Relaxed point defects in PbSn4Hg5Li10Te20 (I222)

Each is one defect in a periodic cell, named by the atoms that it adds and removes. Nearby atoms may have rearranged, and its site needn't be the most stable one. Unless it was free, the lattice is the bulk crystal's, which may come from another functional.

One interstitial Cu atom (CuHg10Li20Pb2Sn8Te40), relaxed in r2SCAN+rVV10 with the lattice free:
81
Lattice="-12.8004 -0.0235 -0.014 19.1868 0.0624 -12.6313 -22.437 -16.0437 -6.3161" pbc="T T T"
Te -8.03 -14.318 -17.298
Te -14.354 -14.358 -17.236
Li -9.67 -12.792 -15.817
Li -3.238 -12.782 -15.838
Li -6.413 -9.586 -15.8
Li -0.04 -9.593 -15.836
Te -17.652 -14.461 -14.387
Te -11.259 -14.428 -14.338
Te -7.959 -11.29 -14.347
Te -1.576 -11.261 -14.322
Te -4.845 -7.958 -14.293
Te 1.549 -7.976 -14.342
Te 4.833 -4.841 -14.293
Te 11.218 -4.814 -14.277
Hg -15.76 -15.858 -12.709
Sn -19.225 -12.891 -12.678
Sn -12.757 -12.797 -12.677
Hg -9.582 -9.611 -12.704
Hg -3.207 -9.621 -12.66
Sn -0.023 -6.433 -12.663
Sn -6.411 -6.4 -12.617
Hg 3.129 -3.285 -12.618
Hg 9.559 -3.175 -12.594
Pb 6.45 0.021 -12.649
Te -20.763 -14.446 -10.985
Te -17.643 -11.322 -11.042
Te -11.213 -11.235 -11.009
Te -7.957 -8.017 -10.993
Te -1.597 -7.974 -10.986
Te -14.289 -14.348 -10.936
Te 1.528 -4.906 -10.948
Te -4.92 -4.788 -10.888
Te 4.819 -1.715 -10.883
Te 11.203 -1.618 -10.914
Li 3.136 0.027 -9.655
Li -22.409 -12.843 -9.519
Li -16.021 -12.817 -9.48
Li -6.391 -9.658 -9.512
Li -12.796 -9.603 -9.515
Li -9.554 -6.427 -9.523
Li -3.215 -6.389 -9.498
Li 0.038 -3.198 -9.476
Cu 6.354 -3.225 -9.498
Li 9.595 -0.004 -9.514
Te -17.663 -14.455 -8.127
Te -24.031 -14.445 -8.092
Te -7.96 -4.765 -8.055
Te 7.982 -1.729 -8.122
Te -20.846 -11.209 -8.03
Te -14.43 -11.176 -8.03
Te -11.13 -8.051 -8.03
Te -4.744 -8.078 -8.042
Te -1.617 -4.788 -8.023
Te 1.744 -1.686 -7.98
Li 4.936 -1.476 -7.939
Hg -19.198 -12.86 -6.381
Hg -25.575 -12.835 -6.389
Sn -16.005 -9.652 -6.35
Sn -22.394 -9.649 -6.357
Hg -12.851 -6.52 -6.375
Hg -6.35 -6.463 -6.364
Sn -3.22 -3.263 -6.366
Hg 0.056 0.002 -6.371
Sn -9.639 -3.384 -6.269
Te -7.957 -1.681 -4.855
Te -1.636 -1.659 -4.762
Te -23.971 -11.189 -4.69
Te -17.585 -11.202 -4.702
Te -20.836 -8.064 -4.706
Te -14.464 -8.091 -4.66
Te -4.777 -4.796 -4.675
Te -11.234 -4.899 -4.629
Li 3.256 -0.117 -3.253
Li -16.007 -6.436 -3.169
Li -12.852 -3.244 -3.196
Li -6.435 -3.227 -3.186
Li -3.15 -0.078 -3.174
Li -9.582 -6.452 -3.133
Te -11.148 -1.725 -1.779
Te -4.742 -1.698 -1.732
Pb -6.397 -0.027 -0.05
